Relaxed structures from a DFT study of Cu(CF3C(O)CC(CF3)O)(vtms) adsorbed on Al-terminated θ-CuAl2(001)

They can include metastable forms and reference structures, such as a clean host or a free molecule. Learned potentials proposed many of the starting structures, and made any amorphous part.

A slab (Al80C10Cu31F6H12O2Si), relaxed in rev-vdW-DF2 with the first 60 atoms held:
142
Lattice="13.5152 0 0 0 13.5152 0 0 0 27.5" pbc="T T F"
Al 2.275 0.068 6
Al 5.474 0.428 6
Al 13.447 2.275 6
Al 3.131 2.635 6
Al 7.681 2.771 6
Al 10.88 3.131 6
Al 5.338 4.978 6
Al 8.537 5.338 6
Al 13.087 5.474 6
Al 2.771 5.834 6
Al 10.744 7.681 6
Al 0.428 8.041 6
Al 4.978 8.177 6
Al 8.177 8.537 6
Al 2.635 10.384 6
Al 5.834 10.744 6
Al 10.384 10.88 6
Al 0.068 11.24 6
Al 8.041 13.087 6
Al 11.24 13.447 6
Cu 0 0 7.218
Cu 9.461 1.352 7.218
Cu 5.406 2.703 7.218
Cu 1.352 4.055 7.218
Cu 10.812 5.406 7.218
Cu 6.758 6.758 7.218
Cu 2.703 8.109 7.218
Cu 12.164 9.461 7.218
Cu 8.109 10.812 7.218
Cu 4.055 12.164 7.218
Al 3.987 0.924 8.435
Al 7.186 1.284 8.435
Al 11.736 1.419 8.435
Al 1.419 1.779 8.435
Al 9.393 3.627 8.435
Al 12.591 3.987 8.435
Al 3.627 4.122 8.435
Al 6.826 4.482 8.435
Al 1.284 6.33 8.435
Al 4.482 6.69 8.435
Al 9.033 6.826 8.435
Al 12.232 7.186 8.435
Al 6.69 9.033 8.435
Al 9.889 9.393 8.435
Al 0.924 9.529 8.435
Al 4.122 9.889 8.435
Al 12.096 11.736 8.435
Al 1.779 12.096 8.435
Al 6.33 12.232 8.435
Al 9.529 12.591 8.435
Cu 0 0 9.653
Cu 9.461 1.352 9.653
Cu 5.406 2.703 9.653
Cu 1.352 4.055 9.653
Cu 10.812 5.406 9.653
Cu 6.758 6.758 9.653
Cu 2.703 8.109 9.653
Cu 12.164 9.461 9.653
Cu 8.109 10.812 9.653
Cu 4.055 12.164 9.653
Al 13.465 2.28 10.82
Al 7.671 2.805 10.781
Al 10.91 3.123 10.825
Al 5.315 4.991 10.793
Al 8.511 5.331 10.816
Al 13.098 5.509 10.794
Al 2.799 5.829 10.801
Al 10.727 7.685 10.814
Al 0.428 8.037 10.805
Al 4.994 8.204 10.82
Al 8.192 8.537 10.816
Al 2.609 10.393 10.805
Al 5.84 10.755 10.82
Al 10.401 10.909 10.806
Al 0.089 11.24 10.8
Al 11.263 13.444 10.835
Al 2.273 0.059 10.857
Al 5.497 0.407 10.863
Al 3.084 2.613 10.905
Al 8.018 13.099 10.91
Cu 5.318 2.689 12.046
Cu 1.369 4.094 12.097
Cu 10.79 5.409 12.128
Cu 6.764 6.761 12.123
Cu 2.724 8.1 12.111
Cu 12.159 9.448 12.105
Cu 8.12 10.831 12.134
Cu 4.047 12.152 12.084
Cu 0.067 0.034 12.163
Cu 9.481 1.351 12.159
Al 9.238 3.695 13.035
Al 3.802 0.852 13.092
Al 7.237 1.468 13.139
Al 11.788 1.495 13.106
Al 12.578 4.011 13.082
Al 1.269 6.35 13.091
Al 4.484 6.625 13.072
Al 9.039 6.883 13.099
Al 12.292 7.161 13.079
Al 6.638 9.064 13.077
Al 9.89 9.362 13.083
Al 0.924 9.527 13.06
Al 4.144 9.888 13.084
Al 12.201 11.711 13.134
Al 9.714 12.53 13.069
Al 6.683 4.508 13.189
Al 1.795 11.998 13.185
Al 6.271 12.135 13.197
Al 3.598 4.172 13.278
Al 1.166 1.988 13.384
Cu 5.513 2.445 14.465
C 2.612 1.084 14.817
O 3.525 3.32 14.873
O 2.119 12.273 14.921
H 7.996 1.013 15.048
C 6.417 13.017 15.037
C 2.382 2.509 15.108
C 6.881 0.981 15.181
H 5.391 12.912 15.438
C 2.249 13.452 15.506
H 7.061 12.344 15.634
F 1.134 4.382 15.827
C 1.574 3.133 16.214
H 8.61 3.408 16.448
F 0.457 2.409 16.497
H 6.975 4.096 16.578
Si 6.941 1.615 16.988
C 7.664 3.353 17.011
C 1.892 13.293 16.98
F 0.556 13.064 17.134
H 4.546 2.272 17.327
F 2.238 3.358 17.377
H 9.112 0.45 17.458
F 2.536 12.207 17.487
H 4.818 0.567 17.756
F 2.221 0.824 17.754
C 5.256 1.575 17.794
C 8.111 0.466 17.918
H 7.733 12.948 17.946
H 7.875 3.659 18.049
H 5.341 1.853 18.857
H 8.23 0.802 18.96

A slab (Al80C10Cu31F6H12O2Si), relaxed in rev-vdW-DF2 with the first 60 atoms held:
142
Lattice="13.5152 0 0 0 13.5152 0 0 0 27.5" pbc="T T F"
Al 2.275 0.068 6
Al 5.474 0.428 6
Al 13.447 2.275 6
Al 3.131 2.635 6
Al 7.681 2.771 6
Al 10.88 3.131 6
Al 5.338 4.978 6
Al 8.537 5.338 6
Al 13.087 5.474 6
Al 2.771 5.834 6
Al 10.744 7.681 6
Al 0.428 8.041 6
Al 4.978 8.177 6
Al 8.177 8.537 6
Al 2.635 10.384 6
Al 5.834 10.744 6
Al 10.384 10.88 6
Al 0.068 11.24 6
Al 8.041 13.087 6
Al 11.24 13.447 6
Cu 0 0 7.218
Cu 9.461 1.352 7.218
Cu 5.406 2.703 7.218
Cu 1.352 4.055 7.218
Cu 10.812 5.406 7.218
Cu 6.758 6.758 7.218
Cu 2.703 8.109 7.218
Cu 12.164 9.461 7.218
Cu 8.109 10.812 7.218
Cu 4.055 12.164 7.218
Al 3.987 0.924 8.435
Al 7.186 1.284 8.435
Al 11.736 1.419 8.435
Al 1.419 1.779 8.435
Al 9.393 3.627 8.435
Al 12.591 3.987 8.435
Al 3.627 4.122 8.435
Al 6.826 4.482 8.435
Al 1.284 6.33 8.435
Al 4.482 6.69 8.435
Al 9.033 6.826 8.435
Al 12.232 7.186 8.435
Al 6.69 9.033 8.435
Al 9.889 9.393 8.435
Al 0.924 9.529 8.435
Al 4.122 9.889 8.435
Al 12.096 11.736 8.435
Al 1.779 12.096 8.435
Al 6.33 12.232 8.435
Al 9.529 12.591 8.435
Cu 0 0 9.653
Cu 9.461 1.352 9.653
Cu 5.406 2.703 9.653
Cu 1.352 4.055 9.653
Cu 10.812 5.406 9.653
Cu 6.758 6.758 9.653
Cu 2.703 8.109 9.653
Cu 12.164 9.461 9.653
Cu 8.109 10.812 9.653
Cu 4.055 12.164 9.653
Al 5.542 0.413 10.728
Al 13.425 2.29 10.763
Al 7.704 2.809 10.786
Al 10.885 3.139 10.819
Al 5.295 4.99 10.758
Al 8.523 5.342 10.813
Al 13.107 5.502 10.804
Al 2.761 5.825 10.792
Al 10.704 7.691 10.826
Al 0.435 8.043 10.845
Al 8.141 8.535 10.847
Al 2.612 10.394 10.789
Al 5.808 10.706 10.846
Al 10.375 10.882 10.82
Al 0.088 11.242 10.792
Al 8.054 13.081 10.812
Al 11.218 13.412 10.8
Al 2.244 0.118 10.893
Al 3.131 2.651 10.909
Al 4.945 8.17 10.917
Cu 9.456 1.358 12.129
Cu 5.44 2.756 12.058
Cu 1.393 4.027 12.149
Cu 10.795 5.42 12.135
Cu 6.675 6.747 12.139
Cu 12.146 9.453 12.138
Cu 8.072 10.812 12.126
Cu 4.012 12.188 12.08
Cu 13.467 13.508 12.073
Cu 2.72 8.108 12.197
Al 4.122 0.924 12.969
Al 0.918 9.741 13.039
Al 7.184 1.319 13.067
Al 11.706 1.471 13.058
Al 9.303 3.662 13.091
Al 12.573 4.004 13.078
Al 6.814 4.489 13.103
Al 4.307 6.205 13.064
Al 1.27 6.3 13.132
Al 8.979 6.859 13.1
Al 12.312 7.158 13.082
Al 6.539 9.059 13.067
Al 9.836 9.338 13.088
Al 12.054 11.74 13.101
Al 6.368 12.356 13.074
Al 9.56 12.568 13.108
Al 0.926 1.9 13.276
Al 3.656 10.088 13.35
Al 1.695 12.305 13.383
Al 3.503 3.613 13.589
Cu 4.263 12.079 14.601
C 3.401 1.831 14.679
C 2 1.173 14.868
O 1.993 13.262 14.862
C 5.836 9.377 14.951
H 3.682 9.223 15.258
C 4.463 10.03 15.286
H 5.925 8.385 15.436
H 6.644 10.008 15.365
C 4.402 1.343 15.599
O 4.683 0.133 15.838
F 5.127 3.617 16.068
C 1.393 1.611 16.197
F 6.625 2.032 16.209
F 1.281 2.972 16.263
F 0.141 1.104 16.363
C 5.307 2.311 16.405
H 1.796 10.586 17.06
H 2.563 12.185 17.136
Si 4.269 10.34 17.171
F 2.114 1.23 17.288
H 5.812 12.308 17.419
C 2.619 11.158 17.52
H 3.43 8.012 17.587
F 5.057 2.193 17.723
H 6.673 10.766 17.697
H 5.199 8.078 17.776
C 5.725 11.304 17.857
C 4.264 8.627 17.963
H 2.434 11.187 18.606
H 5.598 11.421 18.945
H 4.145 8.709 19.055

A slab (Al80C10Cu31F6H12O2Si), relaxed in rev-vdW-DF2 with the first 60 atoms held:
142
Lattice="13.5152 0 0 0 13.5152 0 0 0 27.5" pbc="T T F"
Al 2.275 0.068 6
Al 5.474 0.428 6
Al 13.447 2.275 6
Al 3.131 2.635 6
Al 7.681 2.771 6
Al 10.88 3.131 6
Al 5.338 4.978 6
Al 8.537 5.338 6
Al 13.087 5.474 6
Al 2.771 5.834 6
Al 10.744 7.681 6
Al 0.428 8.041 6
Al 4.978 8.177 6
Al 8.177 8.537 6
Al 2.635 10.384 6
Al 5.834 10.744 6
Al 10.384 10.88 6
Al 0.068 11.24 6
Al 8.041 13.087 6
Al 11.24 13.447 6
Cu 0 0 7.218
Cu 9.461 1.352 7.218
Cu 5.406 2.703 7.218
Cu 1.352 4.055 7.218
Cu 10.812 5.406 7.218
Cu 6.758 6.758 7.218
Cu 2.703 8.109 7.218
Cu 12.164 9.461 7.218
Cu 8.109 10.812 7.218
Cu 4.055 12.164 7.218
Al 3.987 0.924 8.435
Al 7.186 1.284 8.435
Al 11.736 1.419 8.435
Al 1.419 1.779 8.435
Al 9.393 3.627 8.435
Al 12.591 3.987 8.435
Al 3.627 4.122 8.435
Al 6.826 4.482 8.435
Al 1.284 6.33 8.435
Al 4.482 6.69 8.435
Al 9.033 6.826 8.435
Al 12.232 7.186 8.435
Al 6.69 9.033 8.435
Al 9.889 9.393 8.435
Al 0.924 9.529 8.435
Al 4.122 9.889 8.435
Al 12.096 11.736 8.435
Al 1.779 12.096 8.435
Al 6.33 12.232 8.435
Al 9.529 12.591 8.435
Cu 0 0 9.653
Cu 9.461 1.352 9.653
Cu 5.406 2.703 9.653
Cu 1.352 4.055 9.653
Cu 10.812 5.406 9.653
Cu 6.758 6.758 9.653
Cu 2.703 8.109 9.653
Cu 12.164 9.461 9.653
Cu 8.109 10.812 9.653
Cu 4.055 12.164 9.653
Al 3.102 2.581 10.723
Al 2.27 0.052 10.834
Al 5.494 0.407 10.819
Al 13.411 2.299 10.804
Al 7.706 2.819 10.793
Al 10.88 3.15 10.82
Al 5.247 4.993 10.804
Al 13.089 5.501 10.808
Al 10.743 7.67 10.814
Al 0.435 8.008 10.792
Al 8.209 8.496 10.77
Al 2.645 10.364 10.837
Al 5.825 10.685 10.811
Al 10.398 10.87 10.834
Al 0.099 11.222 10.798
Al 8.027 13.088 10.814
Al 11.238 13.425 10.821
Al 8.553 5.394 10.886
Al 2.738 5.856 10.93
Al 4.955 8.164 10.906
Cu 13.511 0.009 12.133
Cu 9.466 1.349 12.125
Cu 5.405 2.698 12.107
Cu 1.316 4.087 12.114
Cu 6.703 6.714 12.104
Cu 2.718 8.101 12.115
Cu 12.159 9.435 12.122
Cu 8.146 10.819 12.095
Cu 10.765 5.484 12.186
Cu 4.053 12.143 12.156
Al 6.907 4.414 13.015
Al 6.807 9.026 13.045
Al 9.836 9.159 12.988
Al 3.928 0.941 13.071
Al 7.176 1.214 13.069
Al 11.765 1.531 13.063
Al 1.442 1.791 13.064
Al 9.394 3.622 13.116
Al 3.537 3.902 13.066
Al 12.568 4.038 13.12
Al 12.435 7.138 13.072
Al 0.903 9.483 13.088
Al 12.083 11.722 13.096
Al 1.719 11.991 13.079
Al 6.354 12.216 13.104
Al 9.602 12.571 13.085
Al 4.053 9.945 13.283
Al 1.408 6.28 13.418
Al 4.636 6.859 13.399
Al 8.823 6.667 13.501
O 3.935 5.234 14.237
C 2.87 6.033 14.952
C 3.515 7.354 15.026
O 4.044 9.646 15.13
Cu 5.879 8.756 15.184
C 8.247 6.846 15.459
H 8.368 9.01 15.54
C 3.279 8.563 15.571
H 7.575 6.016 15.731
C 7.641 8.203 15.778
F 2.2 3.959 15.902
H 9.191 6.701 16.023
F 0.964 8.556 16.144
C 2.517 5.261 16.201
C 2.214 8.939 16.575
F 1.442 5.8 16.819
F 2.16 10.269 16.796
F 3.524 5.2 17.112
H 7.168 10.96 17.438
H 5.512 10.312 17.501
Si 7.241 8.464 17.637
H 5.057 7.241 17.831
F 2.403 8.335 17.776
C 6.53 10.192 17.906
H 6.429 6.14 18.07
H 9.609 9.079 18.177
C 6.058 7.156 18.278
H 9.326 7.345 18.461
C 8.882 8.346 18.559
H 6.479 10.417 18.984
H 5.942 7.249 19.369
H 8.732 8.546 19.632

A slab (Al80C10Cu31F6H12O2Si), relaxed in rev-vdW-DF2 with the first 60 atoms held:
142
Lattice="13.5152 0 0 0 13.5152 0 0 0 27.5" pbc="T T F"
Al 2.275 0.068 6
Al 5.474 0.428 6
Al 13.447 2.275 6
Al 3.131 2.635 6
Al 7.681 2.771 6
Al 10.88 3.131 6
Al 5.338 4.978 6
Al 8.537 5.338 6
Al 13.087 5.474 6
Al 2.771 5.834 6
Al 10.744 7.681 6
Al 0.428 8.041 6
Al 4.978 8.177 6
Al 8.177 8.537 6
Al 2.635 10.384 6
Al 5.834 10.744 6
Al 10.384 10.88 6
Al 0.068 11.24 6
Al 8.041 13.087 6
Al 11.24 13.447 6
Cu 0 0 7.218
Cu 9.461 1.352 7.218
Cu 5.406 2.703 7.218
Cu 1.352 4.055 7.218
Cu 10.812 5.406 7.218
Cu 6.758 6.758 7.218
Cu 2.703 8.109 7.218
Cu 12.164 9.461 7.218
Cu 8.109 10.812 7.218
Cu 4.055 12.164 7.218
Al 3.987 0.924 8.435
Al 7.186 1.284 8.435
Al 11.736 1.419 8.435
Al 1.419 1.779 8.435
Al 9.393 3.627 8.435
Al 12.591 3.987 8.435
Al 3.627 4.122 8.435
Al 6.826 4.482 8.435
Al 1.284 6.33 8.435
Al 4.482 6.69 8.435
Al 9.033 6.826 8.435
Al 12.232 7.186 8.435
Al 6.69 9.033 8.435
Al 9.889 9.393 8.435
Al 0.924 9.529 8.435
Al 4.122 9.889 8.435
Al 12.096 11.736 8.435
Al 1.779 12.096 8.435
Al 6.33 12.232 8.435
Al 9.529 12.591 8.435
Cu 0 0 9.653
Cu 9.461 1.352 9.653
Cu 5.406 2.703 9.653
Cu 1.352 4.055 9.653
Cu 10.812 5.406 9.653
Cu 6.758 6.758 9.653
Cu 2.703 8.109 9.653
Cu 12.164 9.461 9.653
Cu 8.109 10.812 9.653
Cu 4.055 12.164 9.653
Al 5.271 4.993 10.729
Al 2.288 0.064 10.812
Al 5.518 0.417 10.757
Al 13.444 2.268 10.818
Al 3.109 2.598 10.786
Al 10.903 3.116 10.761
Al 13.11 5.51 10.8
Al 2.759 5.841 10.813
Al 10.723 7.679 10.792
Al 0.437 8.04 10.82
Al 5.006 8.213 10.841
Al 8.198 8.527 10.793
Al 2.669 10.386 10.847
Al 10.375 10.877 10.848
Al 0.106 11.23 10.827
Al 8.051 13.096 10.792
Al 11.22 13.418 10.803
Al 7.682 2.756 10.908
Al 8.569 5.289 10.894
Al 5.868 10.754 10.905
Cu 9.421 1.377 12.147
Cu 5.372 2.65 12.058
Cu 1.357 4.049 12.129
Cu 10.861 5.413 12.073
Cu 6.8 6.734 12.081
Cu 2.743 8.111 12.127
Cu 12.179 9.468 12.138
Cu 4.136 12.174 12.137
Cu 0.017 13.501 12.135
Cu 8.088 10.809 12.201
Al 6.691 4.48 12.97
Al 9.892 9.176 13.041
Al 4.296 9.858 13.047
Al 3.998 0.916 13.102
Al 11.754 1.402 13.077
Al 1.509 1.744 13.091
Al 12.622 3.934 13.057
Al 3.628 4.088 13.067
Al 1.253 6.355 13.108
Al 4.444 6.567 13.076
Al 12.273 7.181 13.101
Al 0.975 9.583 13.089
Al 12.014 11.764 13.082
Al 1.833 12.061 13.1
Al 9.54 12.62 13.132
Al 6.503 12.713 13.061
Al 9.886 3.505 13.273
Al 9.118 6.612 13.387
Al 7.148 8.831 13.362
Al 7.311 1.787 13.585
Cu 6.548 6.828 14.603
C 7.414 3.566 14.677
C 8.813 4.226 14.867
O 8.817 5.653 14.865
C 5.01 9.564 14.933
C 6.354 8.867 15.302
H 7.161 9.646 15.312
H 4.174 8.977 15.357
H 4.957 10.572 15.388
C 6.413 4.047 15.6
O 6.126 5.256 15.838
F 5.702 1.77 16.073
F 9.544 2.423 16.25
F 4.196 3.347 16.214
C 9.424 3.784 16.193
C 5.516 3.075 16.409
F 10.672 4.298 16.363
H 8.133 6.655 17.202
H 8.923 8.244 17.203
Si 6.452 8.522 17.188
F 8.701 4.152 17.288
H 4.857 6.583 17.315
C 8.07 7.674 17.605
H 4.018 8.137 17.602
F 5.767 3.196 17.726
H 7.299 10.831 17.691
C 4.946 7.572 17.783
H 5.521 10.785 17.787
C 6.439 10.221 18.012
H 8.196 7.619 18.698
H 5.026 7.423 18.872
H 6.5 10.115 19.106

A slab (Al80C10Cu31F6H12O2Si), relaxed in rev-vdW-DF2 with the first 60 atoms held:
142
Lattice="13.5152 0 0 0 13.5152 0 0 0 27.5" pbc="T T F"
Al 2.275 0.068 6
Al 5.474 0.428 6
Al 13.447 2.275 6
Al 3.131 2.635 6
Al 7.681 2.771 6
Al 10.88 3.131 6
Al 5.338 4.978 6
Al 8.537 5.338 6
Al 13.087 5.474 6
Al 2.771 5.834 6
Al 10.744 7.681 6
Al 0.428 8.041 6
Al 4.978 8.177 6
Al 8.177 8.537 6
Al 2.635 10.384 6
Al 5.834 10.744 6
Al 10.384 10.88 6
Al 0.068 11.24 6
Al 8.041 13.087 6
Al 11.24 13.447 6
Cu 0 0 7.218
Cu 9.461 1.352 7.218
Cu 5.406 2.703 7.218
Cu 1.352 4.055 7.218
Cu 10.812 5.406 7.218
Cu 6.758 6.758 7.218
Cu 2.703 8.109 7.218
Cu 12.164 9.461 7.218
Cu 8.109 10.812 7.218
Cu 4.055 12.164 7.218
Al 3.987 0.924 8.435
Al 7.186 1.284 8.435
Al 11.736 1.419 8.435
Al 1.419 1.779 8.435
Al 9.393 3.627 8.435
Al 12.591 3.987 8.435
Al 3.627 4.122 8.435
Al 6.826 4.482 8.435
Al 1.284 6.33 8.435
Al 4.482 6.69 8.435
Al 9.033 6.826 8.435
Al 12.232 7.186 8.435
Al 6.69 9.033 8.435
Al 9.889 9.393 8.435
Al 0.924 9.529 8.435
Al 4.122 9.889 8.435
Al 12.096 11.736 8.435
Al 1.779 12.096 8.435
Al 6.33 12.232 8.435
Al 9.529 12.591 8.435
Cu 0 0 9.653
Cu 9.461 1.352 9.653
Cu 5.406 2.703 9.653
Cu 1.352 4.055 9.653
Cu 10.812 5.406 9.653
Cu 6.758 6.758 9.653
Cu 2.703 8.109 9.653
Cu 12.164 9.461 9.653
Cu 8.109 10.812 9.653
Cu 4.055 12.164 9.653
Al 13.092 5.511 10.728
Al 2.28 0.1 10.782
Al 5.509 0.419 10.841
Al 3.106 2.624 10.8
Al 7.697 2.798 10.806
Al 10.948 3.128 10.84
Al 5.299 4.979 10.798
Al 8.543 5.347 10.819
Al 0.401 8.041 10.801
Al 4.974 8.189 10.825
Al 8.253 8.527 10.775
Al 2.629 10.389 10.807
Al 5.835 10.728 10.812
Al 0.092 11.247 10.796
Al 8.08 13.088 10.831
Al 13.469 2.267 10.933
Al 2.746 5.831 10.868
Al 10.801 7.697 10.921
Al 10.39 10.911 10.87
Al 11.266 13.461 10.904
Cu 0.029 0.014 12.09
Cu 5.399 2.671 12.123
Cu 1.337 4.073 12.137
Cu 6.738 6.76 12.11
Cu 2.69 8.079 12.146
Cu 12.17 9.498 12.116
Cu 8.126 10.79 12.1
Cu 4.091 12.176 12.129
Cu 9.528 1.399 12.158
Cu 10.823 5.447 12.17
Al 3.77 0.979 13.039
Al 0.942 6.447 13.014
Al 9.02 6.973 13.017
Al 7.205 1.26 13.09
Al 9.274 3.698 13.056
Al 3.617 4.083 13.125
Al 12.636 4.186 13.125
Al 6.785 4.482 13.108
Al 4.453 6.579 13.076
Al 6.683 9.041 13.075
Al 0.973 9.593 13.067
Al 4.168 9.869 13.097
Al 1.83 12.098 13.068
Al 6.388 12.277 13.081
Al 9.459 12.637 13.17
Al 9.913 9.484 13.344
Al 12.378 11.68 13.281
Al 1.302 1.856 13.412
Al 11.61 1.158 13.452
Al 11.949 7.389 13.604
O 12.282 2.797 14.259
Cu 10.451 11.266 14.832
C 12.783 0.662 15.012
C 13.379 2.016 14.957
O 12.569 11.812 15.103
C 11.609 8.33 15.409
H 12.518 8.969 15.414
C 10.389 9.261 15.479
C 13.073 12.992 15.594
H 9.446 8.717 15.662
H 11.228 5.001 15.813
F 0.43 4.125 15.872
C 0.242 2.801 16.189
H 0.621 6.591 16.265
F 1.85 12.925 16.258
H 9.77 5.804 16.439
H 10.473 9.941 16.371
F 1.409 2.359 16.711
C 10.831 5.592 16.654
C 0.556 12.749 16.707
Si 11.786 7.195 16.919
F 12.829 2.781 17.178
C 0.113 6.914 17.186
F 0.488 11.488 17.191
H 10.869 4.951 17.549
H 0.58 7.857 17.514
F 0.394 0.075 17.752
H 0.307 6.152 17.957
H 10.007 8.205 18.386
C 11.093 8.042 18.454
H 11.574 9.018 18.623
H 11.279 7.422 19.345
